Relaxed surfaces of NaTaO3 (Cmcm)

Miller indices refer to the conventional cell with roughly a = 7.7 Å, b = 7.8 Å, c = 7.8 Å. A slab's termination, or an adsorbate's site, needn't be the most stable one. Unless it was free, the lattice is the bulk crystal's, which may come from another functional.

A (113) slab (20 Na, 60 O and 20 Ta atoms), relaxed in r2SCAN+rVV10 with the first 34 atoms held:
100
Lattice="5.4709 0 0 0.1941 18.1678 0 0 0 26.7484" pbc="T T F"
Ta 5.503 4.142 11.566
Ta 2.865 13.226 11.566
O 1.236 12.215 12.046
Na 0.087 7.469 12.143
O 0.43 16.357 12.236
Na 2.83 16.473 12.181
O 4.365 2.683 12.259
O 1.623 3.259 12.343
O 2.992 7.204 12.268
O 3.977 11.916 12.546
Ta 2.735 1.671 12.739
Ta 5.568 10.755 12.739
O 1.688 9.595 12.932
O 3.848 0.084 13.135
O 1.106 0.66 13.219
O 5.235 5.154 13.242
O 2.673 14.306 13.21
Na 2.835 5.038 13.297
Na 5.578 14.042 13.335
O 4.429 9.296 13.432
Ta 2.8 8.284 13.912
Ta 5.633 17.368 13.912
O 1.171 7.273 14.393
Na 5.493 2.527 14.489
Na 2.766 11.531 14.527
O 2.927 2.263 14.615
O 0.365 11.415 14.583
O 4.494 15.909 14.605
O 1.753 16.485 14.689
O 3.912 6.974 14.892
Ta 5.503 5.813 15.086
Ta 2.865 14.897 15.086
O 1.623 4.653 15.279
O 3.977 13.31 15.482
O 5.32 3.495 7.06
O 2.945 12.509 7.067
Na 2.771 7.817 7.328
Na 5.486 16.931 7.437
O 0.428 7.909 7.575
O 3.085 16.87 7.631
Na 0.272 5.606 7.975
Na 3.088 14.609 7.992
O 1.791 1.31 8.063
Ta 0.181 2.214 8.249
O 3.859 9.743 8.203
Ta 2.736 11.238 8.287
O 2.598 5.898 8.53
O 0.963 10.662 8.463
O 4.351 0.917 8.575
O 5.349 14.933 8.572
Ta 0.109 8.878 9.069
Ta 2.904 17.928 9.087
O 1.221 17.183 9.68
O 0.354 3.108 9.884
Na 2.766 3.18 9.925
O 4.379 7.643 9.94
O 3.125 12.055 9.932
Na 5.545 12.351 9.937
O 1.688 8.195 9.972
Ta 2.775 6.514 10.233
Ta 5.607 15.59 10.246
O 4.057 16.852 10.227
O 1.791 14.493 10.562
O 3.9 4.971 10.829
O 2.585 1.061 10.896
O 1.153 5.588 10.923
O 5.308 10.085 10.937
Na 5.331 0.585 11.081
Na 3.031 9.698 11.087
O 4.51 14.191 11.143
Na 5.545 9.205 15.429
Na 2.674 0.182 15.454
O 5.065 0.135 15.72
O 2.465 9.34 15.684
O 1.286 13.901 15.657
O 4.406 4.425 15.915
Ta 2.741 3.444 16.4
Ta 5.528 12.509 16.404
O 1.12 2.259 16.848
Na 5.621 15.613 16.789
Na 2.78 6.507 16.862
O 0.4 6.702 16.944
O 4.451 10.874 17.033
O 3.173 15.614 16.997
O 1.781 11.615 17.204
Ta 5.365 0.912 17.348
O 3.889 2.062 17.377
Ta 2.778 10.029 17.35
O 2.463 4.481 17.862
O 5.214 13.512 17.879
O 1.675 17.949 17.888
O 3.812 8.427 18.095
Na 0.241 4.589 18.43
Ta 5.543 7.783 18.441
Na 2.898 13.601 18.422
Ta 3.033 16.792 18.45
O 1.358 9.176 18.462
O 4.652 17.766 18.573
O 0.095 6.605 19.75
O 2.629 15.701 19.772

A (311) slab (20 Na, 60 O and 20 Ta atoms), relaxed in r2SCAN+rVV10 with the first 39 atoms held:
100
Lattice="9.5214 0 0 -3.1972 10.5392 0 0 0 26.5568" pbc="T T F"
Ta 4.761 0 11.237
Ta 3.162 5.27 11.237
O 5.697 1.721 11.502
Na -0.043 4.232 11.79
O -0.677 6.499 11.814
Na -1.59 9.61 11.827
O 1.197 1.81 12.015
O 4.603 4.226 12.098
O 3.816 6.905 12.134
O 3.048 9.589 12.131
Ta 6.351 3.356 12.399
Ta 4.753 8.626 12.399
O 8.1 2.486 12.7
O 6.457 7.662 12.667
O 5.689 10.346 12.664
O 1.984 4.902 12.783
O 3.857 0.213 12.984
Na 3.223 2.48 13.008
Na 1.573 7.642 12.971
O 7.005 4.991 13.296
Ta 0.019 1.442 13.561
Ta -1.58 6.712 13.561
O -0.644 8.433 13.826
Na 6.335 0.405 14.114
O 5.701 2.672 14.138
Na 4.788 5.782 14.152
O 4.378 8.522 14.339
O 1.459 0.399 14.423
O 0.673 3.078 14.458
O -0.096 5.762 14.455
Ta 1.609 4.798 14.723
Ta 0.01 10.068 14.723
O 3.314 3.835 14.992
O 2.545 6.519 14.988
O 1.759 9.198 15.024
O 8.361 1.075 15.107
Na 7.951 3.815 15.295
O 7.038 6.925 15.308
Na 6.404 9.192 15.332
O 5.49 0.266 6.659
O 3.778 5.262 6.946
O 6.745 4.806 7.728
O 5.492 7.648 7.753
O 5.177 10.223 7.803
Na 0.327 10.296 7.834
Ta 6.68 0.508 7.941
Ta 5.16 5.809 7.91
Na 1.918 4.458 8
O 2.086 2.078 8.171
O 6.855 2.313 8.407
O 0.682 8.021 8.418
Ta 7.95 3.906 9.031
Ta 6.237 9.033 9.01
O -0.426 5.39 9.081
Na 2.93 8.034 9.235
O 2.642 10.338 9.454
O -0.221 2.708 9.642
Na 4.68 2.856 9.614
O -1.873 7.868 9.555
O 0.771 0.035 9.723
O 4.547 5.588 9.669
Ta 1.656 1.88 9.912
Ta 0.069 7.224 9.917
O 3.369 0.953 10.258
O 2.509 3.662 10.305
O 1.82 6.346 10.306
O 5.015 8.725 10.33
O 7.009 4.131 10.578
Na 8.035 0.994 10.869
Na 6.472 6.293 10.934
O 0.627 8.836 10.947
O 3.792 1.143 15.605
Ta 4.747 2.902 16.024
Ta 3.162 8.125 16.009
O 5.889 4.528 16.174
Na 0.139 7.201 16.341
O -0.729 9.292 16.443
Na 1.724 2.032 16.454
O 6.234 1.818 16.721
O 1.284 4.659 16.702
O 4.213 9.65 16.68
O 4.555 6.944 16.776
Ta 7.854 0.921 17.227
Ta 6.24 6.149 17.249
O 0.331 0.405 17.53
O 2.102 8.024 17.506
O 8.64 2.811 17.623
O 3.901 3.051 17.633
O -1.278 5.804 17.605
Ta -0.049 4.448 18.02
Ta -1.744 9.519 18.006
O 6.676 8.005 18.184
Na 1.534 10.239 18.152
Na 3.2 5.126 18.304
O 5.648 5.337 18.747
Na 4.418 8.663 18.803
O 7.196 0.541 18.88
Na 5.929 3.041 18.904
O -0.546 9.93 19.25
O 0.845 4.605 19.53

A (110) slab (8 Na, 24 O and 8 Ta atoms), relaxed in r2SCAN+rVV10 with the first 16 atoms held:
40
Lattice="5.4709 0 0 0 7.7927 0 0 0 25.3565" pbc="T T F"
O 5.17 5.845 11.11
Na 2.77 5.845 11.239
Ta 5.439 0 11.305
Ta 5.439 3.896 11.305
Na 2.636 1.948 11.371
O 0.236 1.948 11.5
O 1.559 4.219 12.436
O 1.559 7.47 12.436
O 4.3 0 12.921
O 4.3 3.896 12.921
O 2.479 1.948 13.77
Ta 2.671 0 14.04
Ta 2.671 3.896 14.04
Na 5.429 5.845 14.018
Na 5.384 1.948 14.062
O 2.862 5.845 14.311
O 4.18 3.922 7.581
O 4.18 7.767 7.581
Na 5.413 1.948 8.164
O 2.318 1.948 8.31
Na 5.404 5.845 8.405
O 2.443 5.845 8.64
Ta 2.771 0.042 8.687
Ta 2.771 3.854 8.687
O 0.867 0.04 9.608
O 0.867 3.856 9.608
O 3.656 0.234 10.305
O 3.656 3.662 10.305
O 0.87 3.901 15.036
O 0.87 7.788 15.036
O 3.569 0.232 15.724
O 3.569 3.665 15.724
Ta 5.459 3.897 16.668
Ta 5.459 7.792 16.668
O 4.967 5.845 16.811
Na 2.635 5.845 16.937
O 5.178 1.948 16.995
Na 2.616 1.948 17.192
O 1.409 3.992 17.757
O 1.409 7.697 17.757

A (010) slab (12 Na, 36 O and 12 Ta atoms), relaxed in r2SCAN+rVV10 with the first 20 atoms held:
60
Lattice="7.6912 0 0 0 7.7927 0 0 0 25.0589" pbc="T T F"
O 3.846 4.219 11.341
O 3.846 7.47 11.341
O 2.25 1.948 11.624
O 5.441 1.948 11.624
Ta 1.923 0 11.678
Ta 5.768 0 11.678
Ta 1.923 3.896 11.678
Ta 5.768 3.896 11.678
O 1.596 5.845 11.732
O 6.095 5.845 11.732
O 0 0.323 12.014
O 0 3.573 12.014
Na 0 5.845 13.529
O 2.272 0 13.624
O 5.42 0 13.624
O 2.272 3.896 13.624
O 5.42 3.896 13.624
Na 3.846 5.845 13.592
Na 0 1.948 13.718
Na 3.846 1.948 13.655
O 0 3.909 7.142
O 0 7.78 7.142
O 1.941 1.948 7.43
O 5.751 1.948 7.43
O 1.943 5.845 7.519
O 5.748 5.845 7.519
Ta 1.856 0.011 7.757
O 3.846 0.001 7.768
Ta 5.836 0.011 7.757
Ta 1.856 3.885 7.757
O 3.846 3.895 7.768
Ta 5.836 3.885 7.757
O 1.54 0.033 9.552
O 6.152 0.033 9.552
O 1.54 3.863 9.552
O 6.152 3.863 9.552
Na 3.846 5.845 9.621
Na 3.846 1.948 9.849
Na 0 5.845 9.901
Na 0 1.948 10.098
O 0 4.174 15.213
O 0 7.515 15.213
O 1.644 1.948 15.533
O 6.047 1.948 15.533
O 2.219 5.845 15.607
O 5.472 5.845 15.607
Ta 1.876 3.901 15.81
Ta 5.815 3.901 15.81
Ta 1.876 7.789 15.81
Ta 5.815 7.789 15.81
O 3.846 0.272 15.933
O 3.846 3.624 15.933
Na 3.846 5.845 17.37
Na 3.846 1.948 17.54
O 1.591 3.909 17.605
O 6.1 3.909 17.605
O 1.591 7.78 17.605
O 6.1 7.78 17.605
Na 0 1.948 17.703
Na 0 5.845 17.773

A (113) slab (20 Na, 60 O and 20 Ta atoms), relaxed in r2SCAN+rVV10 with the first 34 atoms held:
100
Lattice="5.4709 0 0 0.1941 18.1678 0 0 0 26.7484" pbc="T T F"
Ta 5.503 4.142 11.566
Ta 2.865 13.226 11.566
O 1.236 12.215 12.046
Na 0.087 7.469 12.143
O 0.43 16.357 12.236
Na 2.83 16.473 12.181
O 4.365 2.683 12.259
O 1.623 3.259 12.343
O 2.992 7.204 12.268
O 3.977 11.916 12.546
Ta 2.735 1.671 12.739
Ta 5.568 10.755 12.739
O 1.688 9.595 12.932
O 3.848 0.084 13.135
O 1.106 0.66 13.219
O 5.235 5.154 13.242
O 2.673 14.306 13.21
Na 2.835 5.038 13.297
Na 5.578 14.042 13.335
O 4.429 9.296 13.432
Ta 2.8 8.284 13.912
Ta 5.633 17.368 13.912
O 1.171 7.273 14.393
Na 5.493 2.527 14.489
Na 2.766 11.531 14.527
O 2.927 2.263 14.615
O 0.365 11.415 14.583
O 4.494 15.909 14.605
O 1.753 16.485 14.689
O 3.912 6.974 14.892
Ta 5.503 5.813 15.086
Ta 2.865 14.897 15.086
O 1.623 4.653 15.279
O 3.977 13.31 15.482
O 5.242 3.421 7.04
O 3.01 12.541 7.133
Na 5.461 16.875 7.445
O 3.083 16.895 7.647
O 1.841 1.35 8.059
O 4.108 9.763 8.1
Na 3.042 14.665 8.135
Ta 0.196 2.193 8.248
Ta 2.858 11.177 8.244
Na 0.072 5.385 8.265
O 1.082 10.568 8.393
O 4.403 0.881 8.615
O 2.431 5.696 8.572
O 5.356 14.905 8.633
Ta 2.904 17.963 9.104
Ta 5.53 9.062 9.308
O 4.461 7.545 9.667
Na 0.159 12.693 9.66
O 1.22 17.19 9.681
O 0.355 3.205 9.827
O 1.694 8.214 9.769
Na 2.778 3.169 9.867
O 3.144 11.939 9.926
Ta 2.741 6.445 10.162
O 4.04 16.84 10.235
Ta 5.602 15.649 10.306
O 1.793 14.443 10.525
O 2.591 1.087 10.848
O 3.911 5.002 10.77
O 1.131 5.657 10.937
O 5.218 9.989 10.862
Na 5.332 0.59 11.14
Na 2.925 9.768 11.129
O 4.501 14.165 11.127
Na 5.532 9.222 15.485
Na 2.705 0.211 15.573
O 2.489 9.393 15.624
O 1.257 13.881 15.609
O 5.188 0.058 15.668
O 4.361 4.477 15.89
Ta 2.686 3.336 16.348
O 1.057 2.27 16.55
Ta 5.518 12.591 16.452
Na 0.198 15.915 16.727
Na 2.819 6.318 16.907
O 0.454 6.704 16.914
O 3.095 15.5 16.988
O 4.432 10.917 17.052
O 3.71 1.878 17.213
O 1.748 11.597 17.205
Ta 2.781 10.034 17.33
Ta 5.425 1.065 17.598
O 5.223 13.57 17.92
O 1.754 17.971 17.86
O 2.481 4.252 17.954
O 3.845 8.412 18.008
Ta 0.09 7.751 18.416
O 1.384 9.144 18.444
Ta 3.034 16.732 18.411
Na 0.207 4.366 18.548
Na 2.881 13.625 18.53
O 4.682 17.604 18.46
O 0.253 2.048 19.104
Na 2.576 2.289 19.268
O 0.07 6.566 19.72
O 2.638 15.685 19.783

A (021) slab (12 Na, 36 O and 12 Ta atoms), relaxed in r2SCAN+rVV10 with the first 24 atoms held:
60
Lattice="7.6912 0 0 -3.8456 8.7103 0 0 0 25.4003" pbc="T T F"
Na 0 5.206 10.931
O 1.596 0.841 10.951
O 6.095 0.841 10.951
Na 3.846 5.178 10.987
O 3.846 2.469 11.328
Ta 1.923 2.608 11.774
Ta 5.768 2.608 11.774
O -1.574 6.963 11.774
O 1.574 6.963 11.774
O 0 2.746 12.219
Na 0 0.038 12.56
Na 3.846 0.01 12.616
O 2.25 4.375 12.596
O 5.441 4.375 12.596
O 3.846 6.533 13.358
O 2.272 1.738 13.514
O 5.42 1.738 13.514
Ta -1.923 6.094 13.514
Ta 1.923 6.094 13.514
O 0 5.654 13.671
Na 3.846 3.467 14.413
O -1.596 7.813 14.433
O 1.596 7.813 14.433
Na 0 3.439 14.469
O 2.97 5.107 7.273
O -0.024 4.016 7.443
Na 3.837 7.236 7.497
O 4.741 3.117 7.717
Na 3.884 1.031 8.082
O 1.599 0.058 8.307
Ta -1.722 4.232 8.342
Ta 1.628 4.573 8.307
O 2.184 8.666 8.298
O -2.055 6.004 8.865
Na -0.018 1.517 9.052
O 1.229 6.091 9.208
O 1.816 3.448 9.831
Ta -1.984 7.92 9.912
O -0.073 8.233 9.91
O -1.34 3.505 10.007
Ta 1.881 7.939 9.956
O 3.771 7.37 10.163
O 0.068 0.832 14.996
Ta 5.804 0.763 15.338
O 2.122 5.12 15.288
Ta 1.981 0.755 15.427
O 5.257 5.23 15.388
O 3.889 1.223 15.581
O 6.286 2.696 15.995
Na 0.04 7.293 16.365
O 1.905 2.643 16.66
Ta -1.801 4.236 16.855
O 5.756 0.031 17.023
Ta 1.755 4.488 16.988
O -1.883 8.53 17.006
O -0.077 5.002 17.347
Na 3.748 7.525 17.534
Na 3.862 1.534 17.862
O 4.74 3.672 18.082
O 2.744 5.482 18.075

A (101) slab (16 Na, 48 O and 16 Ta atoms), relaxed in r2SCAN+rVV10 with the first 32 atoms held:
80
Lattice="7.7827 0 0 0 10.949 0 0 0 25.3942" pbc="T T F"
O 3.891 1.596 11.08
O 0 7.07 11.08
Ta 1.946 1.351 11.329
Ta 5.837 1.351 11.329
Na 3.86 4.088 11.329
Na 7.689 4.088 11.329
Ta 1.946 6.825 11.329
Ta 5.837 6.825 11.329
Na 0.031 9.562 11.329
Na 3.985 9.562 11.329
O 0 1.106 11.577
O 3.891 6.58 11.577
O 5.891 2.967 12.464
O 1.609 5.245 12.47
O 5.783 8.442 12.464
O 2.282 10.719 12.47
O 5.501 0.23 12.924
O 1.999 2.508 12.93
O 6.174 5.704 12.924
O 1.892 7.982 12.93
O 3.891 4.369 13.817
O 0 9.843 13.817
Na 3.797 1.387 14.066
Na 7.751 1.387 14.066
Ta 1.946 4.124 14.066
Ta 5.837 4.124 14.066
Na 0.094 6.861 14.066
Na 3.923 6.861 14.066
Ta 1.946 9.598 14.066
Ta 5.837 9.598 14.066
O 0 3.879 14.314
O 3.891 9.353 14.314
O 5.972 0.198 7.59
O 1.941 2.476 7.591
O 5.702 5.672 7.59
O 1.95 7.95 7.591
Na 0.044 1.342 8.294
Na 3.898 1.334 8.342
Na 3.847 6.816 8.294
Na 7.776 6.808 8.342
O 0.033 4.258 8.401
O 3.858 9.733 8.401
Ta 1.923 3.879 8.711
O 3.923 3.899 8.686
Ta 5.851 4.268 8.698
Ta 1.968 9.354 8.711
O 7.751 9.374 8.686
Ta 5.823 9.743 8.698
O 1.834 0.313 9.654
O 6.122 2.37 9.662
O 2.057 5.788 9.654
O 5.552 7.845 9.662
O 1.67 3.062 10.349
O 5.876 5.095 10.35
O 2.221 8.537 10.349
O 5.798 10.569 10.35
O 1.985 0.38 15.044
O 5.561 2.413 15.046
O 1.906 5.854 15.044
O 6.113 7.887 15.046
O 2.23 3.104 15.732
O 5.725 5.161 15.74
O 1.661 8.579 15.732
O 5.949 10.636 15.74
Ta 1.96 1.207 16.696
O 0.032 1.575 16.708
Ta 5.815 1.595 16.683
Ta 1.931 6.681 16.696
O 3.859 7.05 16.708
Ta 5.859 7.07 16.683
O 3.925 1.216 16.993
O 7.749 6.691 16.993
Na 0.007 4.141 17.052
Na 3.935 4.133 17.101
Na 3.884 9.615 17.052
Na 7.739 9.607 17.101
O 5.833 2.999 17.803
O 2.081 5.277 17.804
O 5.841 8.473 17.803
O 1.81 10.751 17.804
